Relaxed surfaces of TaScHf2O8 (Immm)

Miller indices refer to the conventional cell with roughly a = 6.8 Å, b = 6.8 Å, c = 6.4 Å. A slab's termination, or an adsorbate's site, needn't be the most stable one. Unless it was free, the lattice is the bulk crystal's, which may come from another functional.

A (010) slab (8 Hf, 32 O, 4 Sc and 4 Ta atoms), relaxed in r2SCAN:
48
Lattice="6.371 0 0 0 6.766 0 0 0 27.8192" pbc="T T F"
O 1.479 0 7.406
O 4.892 0 7.406
Ta 0 0 8.492
Sc 3.185 0 8.526
O 3.185 2.115 8.644
O 3.185 4.651 8.644
O 0 2.08 8.696
O 0 4.686 8.696
Hf 1.622 3.383 9.013
Hf 4.749 3.383 9.013
O 1.537 0 10.023
O 4.834 0 10.023
O 1.687 3.383 10.951
O 4.684 3.383 10.951
Hf 1.557 0 11.99
Hf 4.814 0 11.99
O 0 1.328 12.157
O 3.185 1.376 12.206
O 0 5.438 12.157
O 3.185 5.39 12.206
Sc 0 3.383 12.332
Ta 3.185 3.383 12.411
O 1.691 3.383 13.585
O 4.68 3.383 13.585
O 1.494 0 14.235
O 4.877 0 14.235
Ta 0 0 15.409
Sc 3.185 0 15.487
O 0 2.007 15.613
O 0 4.759 15.613
O 3.185 2.055 15.662
O 3.185 4.711 15.662
Hf 1.628 3.383 15.829
Hf 4.743 3.383 15.829
O 1.499 0 16.869
O 4.872 0 16.869
O 1.649 3.383 17.796
O 4.722 3.383 17.796
Hf 1.563 0 18.806
Hf 4.808 0 18.806
O 3.185 1.303 19.124
O 3.185 5.463 19.124
O 0 1.268 19.175
O 0 5.498 19.175
Sc 0 3.383 19.293
Ta 3.185 3.383 19.327
O 1.707 3.383 20.414
O 4.664 3.383 20.414

A (100) slab (8 Hf, 32 O, 4 Sc and 4 Ta atoms), relaxed in r2SCAN:
48
Lattice="6.371 0 0 0 6.8021 0 0 0 27.8657" pbc="T T F"
O 3.185 0 7.376
O 0 0 7.485
Hf 1.642 0 8.558
Hf 4.729 0 8.558
O 1.717 2.146 8.728
O 4.654 2.146 8.728
O 1.717 4.656 8.728
O 4.654 4.656 8.728
Sc 0 3.401 9.005
Ta 3.185 3.401 9.094
O 3.185 0 10.064
O 0 0 10.156
O 0 3.401 10.953
O 3.185 3.401 10.952
Ta 0 0 12.041
Sc 3.185 0 12.033
O 1.487 1.321 12.208
O 4.884 1.321 12.208
O 1.487 5.481 12.208
O 4.884 5.481 12.208
Hf 1.546 3.401 12.41
Hf 4.825 3.401 12.41
O 3.185 3.401 13.636
O 0 3.401 13.66
O 0 0 14.23
O 3.185 0 14.206
Hf 1.64 0 15.456
Hf 4.731 0 15.456
O 1.698 2.08 15.658
O 4.673 2.08 15.658
O 1.698 4.722 15.658
O 4.673 4.722 15.658
Sc 0 3.401 15.832
Ta 3.185 3.401 15.824
O 0 0 16.914
O 3.185 0 16.912
O 3.185 3.401 17.71
O 0 3.401 17.802
Ta 0 0 18.772
Sc 3.185 0 18.861
O 1.468 1.255 19.138
O 4.903 1.255 19.138
O 1.468 5.547 19.138
O 4.903 5.547 19.138
Hf 1.544 3.401 19.308
Hf 4.827 3.401 19.308
O 3.185 3.401 20.381
O 0 3.401 20.489
